Relaxed point defects in BS (R-3m)

Each is one defect in a periodic cell, named by the atoms that it adds and removes. Nearby atoms may have rearranged, and its site needn't be the most stable one. Unless it was free, the lattice is the bulk crystal's, which may come from another functional.

One B vacancy (B31S32, charge -1), loosely relaxed in r2SCAN+rVV10:
63
Lattice="6.1 -3.5218 -6.8149 0 7.0437 -6.8149 6.1 3.5218 6.8149" pbc="T T T"
S 4.6 0.826 -8.46
S 7.603 0.827 -8.46
S 6.101 3.494 -8.507
S 1.537 6.137 -8.481
S 10.662 6.137 -8.484
S 4.575 6.162 -8.51
S 7.628 6.162 -8.511
S 6.101 -1.921 -8.179
B 4.579 4.385 -7.69
B 7.622 4.386 -7.69
B 6.101 1.741 -7.631
B 1.527 4.431 -6.085
B 10.677 4.431 -6.084
B 3.026 1.791 -5.968
B 9.176 1.792 -5.968
B 4.564 4.409 -5.988
B 7.638 4.409 -5.988
B 6.101 7.071 -5.978
B 4.531 -0.896 -5.862
B 7.67 -0.895 -5.863
B 6.101 1.746 -5.935
B 3.047 7.1 -5.937
B 9.155 7.1 -5.936
S 3.033 5.29 -5.171
S 6.101 5.288 -5.165
S 9.169 5.29 -5.171
S 6.101 -0.001 -5.081
S 3.008 0.066 -5.095
S 9.193 0.066 -5.095
S 4.566 2.656 -5.135
S 7.636 2.656 -5.135
S 3.006 6.996 -1.762
S 6.1 7.013 -1.758
S 9.195 6.995 -1.762
S 3.04 1.76 -1.656
S 6.101 1.766 -1.678
S 9.162 1.76 -1.656
S 4.568 4.388 -1.695
S 7.634 4.387 -1.695
B 4.52 7.865 -0.956
B 7.681 7.863 -0.956
B 6.101 -0.003 -0.859
B 3.042 5.267 -0.855
B 6.101 5.275 -0.881
B 9.16 5.266 -0.855
B 3.066 0 -0.822
B 9.135 0.001 -0.821
B 4.574 2.64 -0.833
B 7.628 2.639 -0.833
B 1.54 2.611 -0.739
B 10.66 2.61 -0.738
B 6.101 5.31 0.818
B 4.579 2.664 0.868
B 7.622 2.664 0.869
S 6.102 9.102 1.112
S 4.612 6.238 1.64
S 7.59 6.238 1.64
S 4.604 0.886 1.681
S 7.597 0.886 1.682
S 6.1 3.558 1.681
S 1.615 0.93 1.754
S 10.584 0.93 1.759
B 6.099 3.211 6.154

One B vacancy (B31S32, charge -2, atomic moments summing to 0.5 μB), loosely relaxed in r2SCAN+rVV10:
63
Lattice="6.1 -3.5218 -6.8149 0 7.0437 -6.8149 6.1 3.5218 6.8149" pbc="T T T"
S 6.101 -1.739 -8.512
S 4.573 0.876 -8.499
S 7.629 0.877 -8.5
S 3.046 3.522 -8.503
S 6.101 3.52 -8.504
S 9.155 3.523 -8.502
S 1.544 6.156 -8.512
S 4.574 6.168 -8.503
S 7.628 6.169 -8.502
S 10.659 6.157 -8.511
B 6.101 1.754 -7.666
B 4.574 4.401 -7.669
B 7.627 4.401 -7.669
B 3.029 1.75 -5.967
B 6.101 1.733 -5.967
B 9.172 1.75 -5.967
B 1.471 4.42 -5.951
B 4.559 4.409 -5.97
B 7.643 4.409 -5.97
B 10.73 4.42 -5.95
B 6.101 7.064 -5.971
B 4.56 -0.942 -5.945
B 7.642 -0.941 -5.946
B 3.021 7.083 -5.948
B 9.18 7.083 -5.947
S 6.101 -0.029 -5.141
S 4.573 2.634 -5.148
S 7.629 2.634 -5.148
S 3.039 5.288 -5.144
S 6.101 5.282 -5.149
S 9.162 5.288 -5.143
S 3.053 1.764 -1.682
S 6.101 1.766 -1.68
S 9.149 1.764 -1.682
S 4.578 4.404 -1.679
S 7.623 4.404 -1.679
S 6.101 7.046 -1.684
B 6.1 -0.004 -0.852
B 3.052 0.006 -0.832
B 9.15 0.006 -0.831
B 1.531 2.635 -0.829
B 4.574 2.641 -0.84
B 7.627 2.641 -0.84
B 10.67 2.635 -0.828
B 3.049 5.284 -0.848
B 6.1 5.288 -0.84
B 9.152 5.284 -0.848
B 4.58 7.924 -0.833
B 7.621 7.923 -0.833
B 4.574 2.642 0.861
B 7.629 2.642 0.861
B 6.101 5.292 0.861
S 1.573 0.897 1.699
S 4.592 0.871 1.676
S 7.609 0.871 1.676
S 10.626 0.898 1.703
S 3.053 3.535 1.676
S 6.101 3.524 1.685
S 9.149 3.535 1.676
S 4.565 6.16 1.676
S 7.636 6.16 1.676
S 6.101 8.773 1.68
B 6.102 3.522 5.773

One S vacancy (B32S31, charge +2), loosely relaxed in r2SCAN+rVV10:
63
Lattice="6.1 -3.5218 -6.8149 0 7.0437 -6.8149 6.1 3.5218 6.8149" pbc="T T T"
B 6.101 3.518 -12.817
S 4.602 0.914 -8.485
S 7.6 0.914 -8.485
S 3.097 3.524 -8.495
S 9.104 3.526 -8.493
S 4.594 6.129 -8.487
S 7.609 6.13 -8.487
B 6.101 1.442 -7.532
B 4.302 4.56 -7.534
B 7.898 4.561 -7.534
B 4.56 -0.893 -5.996
B 7.641 -0.894 -5.996
B 1.512 4.392 -5.996
B 10.691 4.392 -5.995
B 3.054 7.062 -5.993
B 9.149 7.063 -5.993
B 3.05 1.759 -5.943
B 6.102 1.828 -5.911
B 9.152 1.759 -5.943
B 4.629 4.37 -5.91
B 7.572 4.37 -5.911
B 6.1 7.048 -5.94
S 6.101 -0.016 -5.19
S 3.044 5.288 -5.184
S 9.159 5.287 -5.185
S 4.576 2.638 -5.085
S 7.626 2.639 -5.084
S 6.101 5.281 -5.088
S 6.103 1.747 -1.688
S 3.054 1.764 -1.745
S 9.148 1.763 -1.747
S 4.56 4.413 -1.687
S 7.641 4.414 -1.688
S 6.101 7.042 -1.748
B 3.019 0.027 -0.884
B 9.183 0.028 -0.884
B 1.53 2.593 -0.885
B 4.567 2.636 -0.865
B 7.636 2.637 -0.865
B 10.669 2.593 -0.885
B 6.1 5.294 -0.864
B 4.615 7.942 -0.884
B 7.586 7.942 -0.884
B 6.101 -0.005 -0.816
B 3.042 5.286 -0.818
B 9.159 5.286 -0.818
B 4.574 2.641 0.837
B 7.627 2.642 0.838
B 6.101 5.286 0.837
S 1.519 0.87 1.664
S 4.567 0.881 1.685
S 7.633 0.88 1.683
S 10.683 0.871 1.663
S 3.045 3.511 1.681
S 6.1 3.521 1.668
S 9.156 3.511 1.682
S 4.579 6.169 1.681
S 7.623 6.168 1.68
S 6.102 8.807 1.663
S 4.575 2.643 5.087
S 7.627 2.643 5.088
S 6.1 5.279 5.088
B 6.1 3.518 5.926

One S vacancy (B32S31, charge -4), relaxed in r2SCAN+rVV10:
63
Lattice="6.1 -3.5218 -6.8149 0 7.0437 -6.8149 6.1 3.5218 6.8149" pbc="T T T"
B 6.124 3.543 -12.771
S 6.133 -1.715 -8.475
S 4.632 0.933 -8.46
S 7.629 0.945 -8.452
S 3.108 3.555 -8.518
S 4.612 6.181 -8.474
B 4.683 4.379 -7.822
B 6.1 3.525 -7.653
B 6.128 1.803 -7.565
B 6.897 3.997 -6.337
B 5.145 4.067 -6.236
B 3.078 1.805 -5.958
B 9.16 1.828 -6
B 10.675 4.474 -5.99
B 9.181 7.01 -5.982
B 6.124 7.053 -6.001
B 4.615 -0.877 -5.946
B 7.631 -0.866 -5.936
B 6.096 1.609 -5.867
B 1.59 4.486 -5.928
B 3.058 7.008 -5.903
S 7.605 2.659 -5.184
S 6.131 5.312 -5.206
S 4.584 -2.621 -5.143
S 3.072 0.021 -5.14
S 4.589 2.619 -5.102
S 1.545 2.673 -5.132
S 9.251 5.332 -5.113
S 6.117 -0.079 -5.026
S 2.923 5.377 -4.946
S 3.148 7.046 -1.762
S 1.569 -0.849 -1.652
S 7.654 -0.764 -1.744
S 10.702 -0.848 -1.685
S 6.117 1.81 -1.673
S 9.205 1.814 -1.662
S 4.607 4.418 -1.667
S 7.667 4.435 -1.672
S 6.175 7.088 -1.657
S 3.075 1.786 -1.619
B 6.179 0.016 -0.882
B 9.123 0.004 -0.87
B 7.659 2.668 -0.851
B 3.084 5.382 -0.884
B 4.56 7.921 -0.876
B 3.105 0.001 -0.792
B 1.553 2.708 -0.82
B 4.622 2.686 -0.832
B 10.7 2.708 -0.831
B 6.133 5.316 -0.849
B 9.2 5.327 -0.848
B 7.705 7.937 -0.817
B 7.654 2.65 0.848
B 6.123 5.325 0.85
B 4.596 2.662 0.863
S 1.548 0.921 1.692
S 4.607 0.9 1.68
S 7.651 0.886 1.663
S 6.128 3.547 1.686
S 3.07 3.571 1.672
S 4.592 6.202 1.663
S 6.109 8.807 1.653
B 6.119 3.548 5.975

One S vacancy (B32S31, charge +1, atomic moments summing to 0.5 μB), relaxed in r2SCAN+rVV10:
63
Lattice="6.1 -3.5218 -6.8149 0 7.0437 -6.8149 6.1 3.5218 6.8149" pbc="T T T"
B 6.101 3.52 -12.813
S 4.599 0.917 -8.496
S 7.603 0.918 -8.497
S 3.11 3.52 -8.507
S 9.092 3.521 -8.507
S 4.599 6.126 -8.501
S 7.603 6.127 -8.5
B 6.101 1.523 -7.568
B 4.42 4.492 -7.588
B 7.783 4.493 -7.587
B 4.571 -0.884 -5.986
B 7.631 -0.884 -5.986
B 3.049 1.76 -5.951
B 9.153 1.76 -5.951
B 1.527 4.402 -5.982
B 10.675 4.402 -5.983
B 3.051 7.047 -5.983
B 6.101 7.048 -5.954
B 9.151 7.047 -5.984
B 6.101 1.813 -5.923
B 4.606 4.391 -5.929
B 7.596 4.39 -5.929
S 6.101 -0.008 -5.158
S 4.57 2.643 -5.105
S 7.631 2.643 -5.105
S 3.042 5.289 -5.136
S 6.101 5.288 -5.105
S 9.16 5.289 -5.136
S 3.053 1.761 -1.717
S 6.101 1.754 -1.686
S 9.149 1.76 -1.718
S 4.562 4.414 -1.686
S 7.639 4.414 -1.686
S 6.1 7.046 -1.719
B 3.041 0.003 -0.873
B 9.161 0.004 -0.873
B 1.524 2.614 -0.875
B 4.569 2.64 -0.859
B 7.632 2.64 -0.859
B 10.676 2.614 -0.875
B 6.1 5.292 -0.859
B 4.586 7.935 -0.872
B 7.615 7.934 -0.872
B 6.1 -0.01 -0.835
B 3.039 5.292 -0.83
B 9.162 5.292 -0.831
B 4.576 2.641 0.841
B 7.626 2.641 0.841
B 6.101 5.282 0.84
S 1.519 0.875 1.664
S 4.568 0.88 1.68
S 7.633 0.88 1.68
S 10.683 0.875 1.664
S 3.047 3.512 1.679
S 6.101 3.52 1.677
S 9.155 3.512 1.679
S 4.58 6.168 1.677
S 7.622 6.168 1.678
S 6.101 8.808 1.663
S 4.571 2.64 5.095
S 7.631 2.639 5.096
S 6.101 5.283 5.096
B 6.101 3.517 5.932

One S vacancy (B32S31, charge -3, atomic moments summing to 0.5 μB), loosely relaxed in r2SCAN+rVV10:
63
Lattice="6.1 -3.5218 -6.8149 0 7.0437 -6.8149 6.1 3.5218 6.8149" pbc="T T T"
B 6.128 3.538 -12.791
S 6.14 -1.721 -8.483
S 4.643 0.94 -8.476
S 3.135 3.55 -8.49
S 7.644 0.937 -8.447
S 4.63 6.158 -8.45
B 6.143 1.837 -7.61
B 6.121 3.538 -7.586
B 4.666 4.4 -7.623
B 7.048 4.075 -6.325
B 4.62 -0.871 -5.961
B 3.078 1.779 -5.958
B 9.177 1.807 -5.993
B 1.555 4.436 -5.967
B 10.685 4.451 -6.011
B 6.141 7.04 -5.985
B 9.192 7.017 -6.007
B 7.644 -0.86 -5.937
B 6.11 1.713 -5.907
B 4.542 4.427 -5.916
B 3.076 7.047 -5.94
S 4.598 -2.63 -5.158
S 7.631 2.655 -5.17
S 0.028 5.291 -5.157
S 6.098 5.27 -5.163
S 9.227 5.312 -5.179
S 3.074 0.003 -5.134
S 6.114 -0.039 -5.053
S 4.564 2.637 -5.074
S 1.542 2.655 -5.138
S 3.014 5.304 -5.065
S 3.14 7.024 -1.756
S 1.575 -0.86 -1.675
S 7.653 -0.788 -1.733
S 6.123 1.79 -1.669
S 9.212 1.813 -1.687
S 4.612 4.403 -1.673
S 7.676 4.427 -1.676
S 6.176 7.067 -1.693
S 3.085 1.784 -1.638
B 6.187 0.005 -0.868
B 9.135 0.009 -0.892
B 7.668 2.657 -0.859
B 6.139 5.303 -0.864
B 3.098 5.36 -0.876
B 4.579 7.907 -0.899
B 7.695 7.92 -0.853
B 3.111 0.005 -0.826
B 1.559 2.694 -0.823
B 4.63 2.672 -0.837
B 10.708 2.705 -0.846
B 9.208 5.315 -0.848
B 7.66 2.638 0.841
B 6.12 5.312 0.836
B 4.603 2.657 0.859
S 1.553 0.892 1.693
S 4.615 0.888 1.688
S 7.667 0.872 1.668
S 6.136 3.537 1.677
S 3.08 3.556 1.683
S 4.602 6.198 1.661
S 4.609 2.664 5.115
B 6.128 3.538 5.955

One interstitial B atom (B33S32, charge +1), loosely relaxed in r2SCAN+rVV10:
65
Lattice="6.1 -3.5218 -6.8149 0 7.0437 -6.8149 6.1 3.5218 6.8149" pbc="T T T"
B 6.145 3.542 -12.751
S 6.121 -1.729 -8.475
S 4.59 0.89 -8.523
S 7.637 0.873 -8.475
S 6.128 3.512 -8.53
S 9.146 3.541 -8.481
S 7.611 6.204 -8.437
B 6.11 1.768 -7.676
B 4.594 4.39 -7.747
B 7.618 4.421 -7.653
B 3.045 6.662 -6.407
B 1.477 4.371 -6.052
B 4.581 -0.852 -5.966
B 3.052 1.773 -6
B 6.101 1.803 -5.982
B 4.611 4.378 -6.042
B 7.621 4.434 -5.953
B 10.678 4.433 -5.961
B 9.158 7.065 -5.954
B 7.619 -0.789 -5.892
B 9.149 1.826 -5.94
B 6.068 7.074 -5.909
S 4.574 2.662 -5.167
S 3.034 5.206 -5.24
B 3.08 7.674 -5.238
S 4.588 -2.625 -5.132
S 3.053 0.022 -5.135
S 6.079 0.081 -5.125
S 9.152 0.092 -5.074
S 7.612 2.685 -5.115
S 10.686 2.686 -5.12
S 0.027 5.3 -5.134
S 6.069 5.298 -5.123
S 9.154 5.309 -5.119
S 7.483 -2.435 -4.788
S 4.647 -0.912 -1.836
S 3.046 1.765 -1.694
S 9.148 1.783 -1.674
S 4.55 4.391 -1.651
S 7.611 4.412 -1.698
S 6.061 7.028 -1.723
S 9.149 7.034 -1.74
S 10.681 -0.841 -1.637
S 6.074 1.788 -1.648
B 3.028 -0.124 -1.188
B 6.083 5.288 -0.865
B 9.153 5.281 -0.883
B 7.596 7.908 -0.944
B 6.049 0.039 -0.819
B 9.151 0.034 -0.825
B 1.539 2.629 -0.792
B 4.555 2.622 -0.784
B 7.62 2.664 -0.844
B 10.677 2.665 -0.848
B 3.042 5.297 -0.822
B 4.573 7.944 -0.846
B 6.099 5.327 0.827
B 4.588 2.734 0.93
B 7.625 2.673 0.852
S 7.625 6.182 1.64
S 7.636 0.9 1.685
S 6.125 3.615 1.689
S 4.747 1.087 2.05
S 7.534 2.6 4.951
B 6.145 3.556 5.972

One interstitial B atom (B33S32, charge -1), loosely relaxed in r2SCAN+rVV10:
65
Lattice="6.1 -3.5218 -6.8149 0 7.0437 -6.8149 6.1 3.5218 6.8149" pbc="T T T"
B 6.082 3.544 -12.833
S 7.584 0.915 -8.548
S 3.039 3.544 -8.492
S 6.077 3.555 -8.499
S 9.113 3.567 -8.521
S 7.529 6.22 -8.373
B 6.071 1.784 -7.686
B 7.604 4.414 -7.652
B 4.557 4.427 -7.649
B 2.976 7.118 -6.116
B 4.549 -0.867 -5.987
B 7.589 -0.862 -6.035
B 3.026 1.775 -5.966
B 6.076 1.775 -5.987
B 9.126 1.754 -6.016
B 1.549 4.447 -5.964
B 4.566 4.434 -5.951
B 7.628 4.373 -5.972
B 10.668 4.405 -5.974
B 9.176 7.06 -5.968
B 6.09 7.056 -5.684
S 6.075 0.01 -5.169
S 7.624 2.617 -5.156
S 3.052 5.367 -5.169
S 4.553 2.652 -5.138
S 6.151 5.198 -5.109
S 9.151 5.278 -5.141
S 7.713 7.926 -5.098
S 5.041 7.624 -4.144
S 2.99 1.798 -1.795
S 4.553 4.477 -1.79
S 10.615 -0.866 -1.709
S 9.113 1.767 -1.691
S 12.148 1.779 -1.737
S 7.602 4.402 -1.667
S 10.643 4.421 -1.699
S 4.549 -0.844 -1.649
S 6.064 1.762 -1.647
S 6.121 7.032 -1.575
B 2.937 0.007 -0.971
B 4.517 2.731 -0.966
B 1.483 2.661 -0.92
B 10.639 2.65 -0.871
B 3.023 5.311 -0.905
B 4.552 7.939 -0.855
B 9.122 0.013 -0.834
B 7.597 2.641 -0.831
B 6.071 5.267 -0.833
B 9.129 5.296 -0.849
B 7.625 7.958 -0.838
B 5.969 0.072 -0.659
B 4.5 2.655 0.703
B 7.592 2.638 0.868
B 6.074 5.239 0.855
B 4.246 1.069 1.182
S 1.494 0.899 1.592
S 3.018 3.524 1.598
S 10.686 0.888 1.656
S 6.03 3.477 1.654
S 9.128 3.533 1.68
S 4.549 6.151 1.66
S 7.6 6.176 1.664
S 6.094 8.825 1.659
S 7.539 2.625 5.018
B 6.055 3.529 5.909

One interstitial B atom (B33S32, charge -3), loosely relaxed in r2SCAN+rVV10:
65
Lattice="6.1 -3.5218 -6.8149 0 7.0437 -6.8149 6.1 3.5218 6.8149" pbc="T T T"
B 6.109 3.558 -12.828
S 7.593 0.914 -8.534
S 3.057 3.549 -8.478
S 9.127 3.518 -8.51
S 6.082 3.568 -8.506
S 4.567 6.241 -8.327
B 6.077 1.8 -7.693
B 7.634 4.472 -7.713
B 4.578 4.444 -7.624
B 2.947 7.142 -6.122
B 4.552 -0.871 -5.992
B 7.6 -0.866 -6.013
B 9.124 1.742 -6.016
B 3.036 1.766 -5.968
B 6.076 1.778 -5.995
B 7.618 4.411 -6.022
B 10.679 4.402 -6.001
B 1.559 4.454 -5.977
B 9.152 7.052 -6.02
B 4.581 4.435 -5.928
B 6.071 7.055 -5.552
S 6.075 0.011 -5.17
S 7.629 2.644 -5.202
S 9.158 5.278 -5.177
S 3.051 5.377 -5.174
S 4.554 2.643 -5.127
S 6.156 5.169 -5.069
S 7.758 7.905 -5.068
S 4.998 7.691 -4.137
S 7.725 -0.925 -1.823
S 2.989 1.799 -1.796
S 4.555 4.485 -1.824
S 10.674 -0.854 -1.69
S 9.114 1.761 -1.688
S 12.162 1.779 -1.715
S 7.603 4.374 -1.664
S 10.648 4.423 -1.703
S 6.141 7.013 -1.61
S 6.04 1.714 -1.511
B 2.907 -0.018 -0.973
B 4.521 2.774 -0.97
B 9.11 -0.044 -0.899
B 10.637 2.643 -0.876
B 1.5 2.656 -0.903
B 3.051 5.303 -0.9
B 6.073 5.257 -0.854
B 9.129 5.288 -0.852
B 4.569 7.926 -0.884
B 7.626 7.952 -0.853
B 7.593 2.603 -0.806
B 5.463 0.352 -0.254
B 4.443 2.674 0.697
B 6.074 5.221 0.837
B 4.341 1.003 0.938
B 7.604 2.607 0.89
S 1.49 0.897 1.622
S 10.678 0.871 1.62
S 3.016 3.535 1.63
S 6.02 3.463 1.639
S 4.556 6.148 1.643
S 7.602 6.171 1.643
S 6.099 8.822 1.646
S 9.134 3.53 1.686
S 7.534 2.615 4.995
B 6.086 3.508 5.916

One interstitial B atom (B33S32, charge -2, atomic moments summing to 0.6 μB), loosely relaxed in r2SCAN+rVV10:
65
Lattice="6.1 -3.5218 -6.8149 0 7.0437 -6.8149 6.1 3.5218 6.8149" pbc="T T T"
B 6.111 3.549 -12.825
S 7.682 6.136 -8.567
S 7.591 0.915 -8.538
S 9.122 3.525 -8.502
S 3.053 3.551 -8.487
S 6.084 3.568 -8.503
S 4.557 6.237 -8.373
B 6.077 1.797 -7.691
B 7.631 4.459 -7.691
B 4.574 4.437 -7.634
B 2.977 7.111 -6.133
B 4.555 -0.871 -5.993
B 7.604 -0.871 -6.021
B 9.134 1.734 -6.012
B 3.035 1.767 -5.973
B 6.08 1.773 -5.993
B 1.55 4.446 -5.976
B 7.624 4.402 -6.003
B 10.676 4.401 -5.987
B 9.158 7.05 -6.002
B 4.57 4.428 -5.939
B 6.035 7.083 -5.519
S 6.081 0.006 -5.171
S 7.628 2.629 -5.182
S 9.155 5.278 -5.158
S 3.049 5.364 -5.177
S 4.554 2.644 -5.134
S 6.141 5.192 -5.09
S 7.723 7.919 -5.084
S 4.97 7.704 -4.105
S 2.983 1.801 -1.804
S 4.555 4.489 -1.824
S 10.662 -0.857 -1.685
S 9.113 1.756 -1.689
S 12.158 1.777 -1.723
S 7.603 4.38 -1.669
S 10.65 4.421 -1.703
S 6.042 1.725 -1.56
S 6.134 7.021 -1.602
B 2.902 -0.014 -0.985
B 4.517 2.778 -0.992
B 9.114 -0.037 -0.877
B 10.637 2.644 -0.877
B 1.492 2.66 -0.91
B 3.045 5.301 -0.898
B 6.074 5.263 -0.854
B 9.133 5.289 -0.858
B 4.561 7.929 -0.869
B 7.625 7.953 -0.852
B 7.595 2.614 -0.818
B 5.505 0.338 -0.329
B 4.491 2.661 0.675
B 6.077 5.232 0.836
B 7.604 2.625 0.878
B 4.379 0.983 0.995
S 1.515 0.895 1.618
S 10.684 0.878 1.636
S 3.03 3.509 1.618
S 6.031 3.473 1.634
S 4.558 6.146 1.65
S 7.605 6.171 1.646
S 9.137 3.532 1.682
S 6.1 8.822 1.654
S 7.532 2.618 4.996
B 6.079 3.515 5.919

One interstitial S atom (B32S33, charge -4), loosely relaxed in r2SCAN+rVV10:
65
Lattice="6.1 -3.5218 -6.8149 0 7.0437 -6.8149 6.1 3.5218 6.8149" pbc="T T T"
B 6.062 3.53 -12.852
S 4.562 0.912 -8.484
S 7.573 0.948 -8.506
S 9.122 3.569 -8.529
S 3.058 3.551 -8.433
S 6.078 3.562 -8.444
S 4.465 6.191 -8.337
B 7.626 4.475 -7.688
B 6.089 1.793 -7.639
B 4.571 4.449 -7.572
B 2.824 6.589 -7.59
B 4.586 -0.842 -5.974
B 6.074 1.719 -5.954
B 9.126 1.766 -6.05
B 7.616 4.401 -5.999
B 10.671 4.397 -6.002
B 2.753 6.702 -5.995
B 9.153 7.056 -6.024
B 3.047 1.759 -5.93
B 1.552 4.405 -5.896
B 4.576 4.404 -5.866
B 6.012 7.12 -5.554
S 7.632 2.633 -5.195
S 9.153 5.28 -5.172
S 12.175 5.289 -5.157
S 6.017 0.028 -5.093
S 4.587 2.636 -5.114
S 6.157 5.218 -5.083
S 7.724 7.904 -5.111
S 3.066 5.207 -4.914
S 5.032 7.78 -4.133
S 3.105 2.207 -2.309
S 4.635 4.644 -1.86
S 7.647 -0.889 -1.75
S 10.647 -0.858 -1.719
S 9.135 1.771 -1.694
S 6.039 1.749 -1.578
S 7.617 4.402 -1.648
S 6.166 7.043 -1.58
B 4.522 2.924 -1.172
B 1.665 2.607 -1.123
B 9.107 -0.034 -0.898
B 10.676 2.653 -0.861
B 3.055 5.35 -0.937
B 4.578 7.933 -0.887
B 7.598 2.614 -0.828
B 6.1 5.322 -0.837
B 9.137 5.298 -0.818
B 7.647 7.991 -0.793
B 5.375 0.405 -0.321
S 3.793 1.181 0.395
B 2.143 2.206 0.454
B 4.546 2.908 0.57
B 6.096 5.246 0.838
B 7.616 2.618 0.859
S 1.445 0.823 1.589
S 10.663 0.872 1.614
S 6.042 3.46 1.597
S 3.076 3.562 1.561
S 4.552 6.156 1.63
S 9.118 3.506 1.679
S 7.584 6.137 1.681
S 7.499 2.609 4.994
S 6.088 5.294 5.068
B 6.057 3.511 5.89

One interstitial S atom (B32S33, charge +1, atomic moments summing to 0.7 μB), loosely relaxed in r2SCAN+rVV10:
65
Lattice="6.1 -3.5218 -6.8149 0 7.0437 -6.8149 6.1 3.5218 6.8149" pbc="T T T"
B 6.098 3.528 -12.693
S 6.099 1.751 -11.876
S 4.552 4.412 -11.896
S 7.601 0.885 -8.514
S 6.086 3.524 -8.506
S 7.641 6.156 -8.519
S 9.145 3.526 -8.444
S 10.652 6.146 -8.133
B 6.079 1.759 -7.678
B 4.552 4.402 -7.69
B 7.607 4.401 -7.659
B 4.553 -0.886 -5.958
B 7.594 -0.889 -6.001
B 3.027 1.757 -5.974
B 6.078 1.757 -5.975
B 9.128 1.763 -5.981
B 1.502 4.401 -5.951
B 4.553 4.398 -5.986
B 7.604 4.401 -5.952
B 2.995 7.019 -6.044
B 6.112 7.019 -6.046
B 9.106 7.05 -5.878
B 10.653 4.35 -5.816
S 3.036 5.287 -5.158
S 6.07 5.287 -5.159
S 6.084 -0.008 -5.146
S 4.552 2.638 -5.147
S 7.602 2.631 -5.142
S 10.652 2.576 -5.065
S 9.106 5.272 -5.06
S 3.012 1.76 -1.758
S 6.094 1.76 -1.759
S 4.553 4.438 -1.754
S 4.552 -0.891 -1.728
S 9.142 1.742 -1.682
S 12.164 1.742 -1.681
S 7.604 4.406 -1.698
S 10.652 4.397 -1.688
S 9.118 7.045 -1.69
S 7.564 9.678 -1.703
S 6.061 7.046 -1.63
B 4.553 2.665 -0.975
B 3.007 -0.007 -0.925
B 6.099 -0.008 -0.927
B 1.503 2.633 -0.891
B 7.603 2.633 -0.891
B 3.033 5.28 -0.866
B 6.073 5.28 -0.864
B 9.126 5.28 -0.863
B 9.07 0.031 -0.764
B 10.652 2.637 -0.847
B 7.597 7.923 -0.843
B 4.553 7.832 -0.676
B 4.553 2.674 0.708
B 7.611 2.631 0.814
B 6.077 5.284 0.836
S 4.554 0.859 1.426
S 3.022 3.52 1.576
S 6.084 3.519 1.576
S 1.541 0.888 1.698
S 7.565 0.887 1.699
S 9.121 3.514 1.668
S 7.604 6.153 1.674
S 4.549 2.117 3.595
B 6.134 3.552 6.05

One interstitial S atom (B32S33, charge -1, atomic moments summing to 0.6 μB), loosely relaxed in r2SCAN+rVV10:
65
Lattice="6.1 -3.5218 -6.8149 0 7.0437 -6.8149 6.1 3.5218 6.8149" pbc="T T T"
B 6.093 3.521 -12.796
S 6.102 -1.762 -8.496
S 4.575 0.881 -8.5
S 7.626 0.884 -8.491
S 3.048 3.528 -8.496
S 6.09 3.522 -8.496
S 9.134 3.467 -8.464
S 1.524 6.171 -8.489
S 4.574 6.17 -8.486
S 7.561 6.183 -8.472
S 10.676 6.165 -8.496
B 6.1 1.761 -7.662
B 4.572 4.405 -7.659
B 7.613 4.401 -7.66
B 4.581 -0.881 -5.971
B 7.638 -0.863 -5.959
B 3.053 1.762 -5.968
B 6.103 1.76 -5.963
B 9.155 1.764 -5.997
B 1.527 4.408 -5.966
B 4.576 4.407 -5.96
B 7.616 4.397 -5.967
B 10.677 4.397 -5.977
B 3.076 7.05 -5.956
B 6.116 7.048 -5.998
B 9.148 7.044 -5.98
S 6.1 -0.002 -5.128
S 4.576 2.64 -5.13
S 7.63 2.633 -5.136
S 3.052 5.283 -5.125
S 6.1 5.288 -5.133
S 9.15 5.279 -5.145
S 3.052 1.767 -1.676
S 6.102 1.757 -1.687
S 9.15 1.762 -1.695
S 4.572 4.412 -1.685
S 7.626 4.405 -1.69
S 6.102 7.047 -1.693
B 9.126 -0.004 -0.864
B 4.586 2.649 -0.853
B 7.626 2.638 -0.86
B 10.675 2.637 -0.854
B 6.099 5.286 -0.857
B 9.149 5.283 -0.852
B 4.564 7.908 -0.861
B 3.054 0.001 -0.839
B 6.087 -0.002 -0.823
B 1.525 2.648 -0.842
B 3.047 5.281 -0.823
B 7.621 7.927 -0.849
B 4.59 2.645 0.84
B 7.629 2.641 0.84
B 6.102 5.284 0.842
S 3.068 3.579 1.645
S 1.526 0.881 1.676
S 4.641 0.863 1.652
S 7.628 0.876 1.667
S 10.678 0.875 1.669
S 6.113 3.523 1.677
S 9.154 3.517 1.677
S 4.576 6.161 1.672
S 7.627 6.164 1.68
S 6.1 8.807 1.676
S 3.053 1.762 3.406
B 6.11 3.524 5.977
